Relaxed surfaces of InGaSnO5 (P2/m)

Miller indices refer to the conventional cell with roughly a = 11.1 Å, b = 3.3 Å, c = 12.0 Å, beta = 99.1°. A slab's termination, or an adsorbate's site, needn't be the most stable one. Unless it was free, the lattice is the bulk crystal's, which may come from another functional.

A (20-3) slab (12 Ga, 12 In, 60 O and 12 Sn atoms), relaxed in r2SCAN with the first 51 atoms held:
96
Lattice="3.2165 0 0 0 37.2246 0 0 0 28.0834" pbc="T T F"
O 1.608 3.664 11.514
Ga 0 20.347 11.494
O 0 35.494 11.605
O 1.608 0.71 11.779
Ga 1.608 12.089 11.907
In 1.608 34.201 11.904
O 1.608 27.06 12.029
O 0 32.714 11.998
O 0 22.028 12.275
Sn 0 25.796 12.328
O 0 29.565 12.381
O 1.608 24.533 12.627
Ga 1.608 2.279 12.749
O 0 18.879 12.658
In 1.608 17.391 12.752
O 1.608 13.658 12.877
O 1.608 10.704 13.142
O 0 16.099 13.051
Ga 0 31.246 13.162
In 0 9.187 13.268
O 0 5.473 13.477
Sn 1.608 22.625 13.497
O 0 2.373 13.718
O 1.608 7.944 13.759
Sn 0 14.368 14.042
O 1.608 34.558 14.025
O 1.608 31.403 14.059
O 1.608 20.792 14.324
O 0 26.363 14.365
Sn 1.608 6.111 14.586
O 0 23.264 14.607
In 0 19.549 14.816
O 1.608 18.032 14.942
Ga 0 34.715 14.922
O 0 12.637 15.033
O 1.608 15.078 15.206
In 1.608 11.345 15.331
Ga 1.608 26.457 15.335
O 0 9.857 15.425
O 1.608 4.203 15.457
O 0 36.396 15.702
Sn 0 2.94 15.755
O 0 6.708 15.809
O 1.608 1.676 16.054
O 0 33.247 16.086
Ga 1.608 16.647 16.176
In 1.608 31.76 16.179
O 1.608 28.026 16.304
O 0 30.467 16.478
Ga 0 8.39 16.589
O 1.608 25.072 16.569
O 1.608 5.735 7.14
O 0 34.785 7.638
Ga 0 5.911 7.884
Ga 1.608 34.941 8.402
O 0 7.627 8.815
O 0 4.474 9.215
In 1.608 3.045 9.398
O 0 1.739 9.499
O 1.608 36.537 9.466
O 1.608 33.509 9.719
In 0 32.088 9.901
O 1.608 30.78 10.033
Sn 1.608 8.115 10.068
O 0 28.223 10.071
Sn 0 37.193 10.57
O 1.608 20.113 10.714
O 1.608 6.376 10.967
Sn 1.608 28.947 11.001
O 0 8.905 11.065
O 0 11.998 11.089
In 0 5.147 11.408
In 0 23.519 16.713
O 0 19.828 16.92
O 0 16.695 17.13
O 1.608 22.292 17.098
Sn 1.608 37.002 17.089
O 1.608 8.585 17.371
Sn 0 28.751 17.516
O 0 0.537 17.997
Sn 1.608 20.516 18.055
O 1.608 35.185 18.054
In 0 33.86 18.192
O 1.608 32.463 18.357
O 0 27.009 18.589
O 1.608 29.446 18.611
In 1.608 25.673 18.676
O 0 24.273 18.852
O 1.608 18.635 18.96
Sn 0 17.265 19.132
O 0 21.166 19.22
O 1.608 16.196 19.678
Ga 1.608 31.017 19.68
Ga 0 22.811 20.183
O 0 31.229 20.434
O 1.608 23.058 20.928
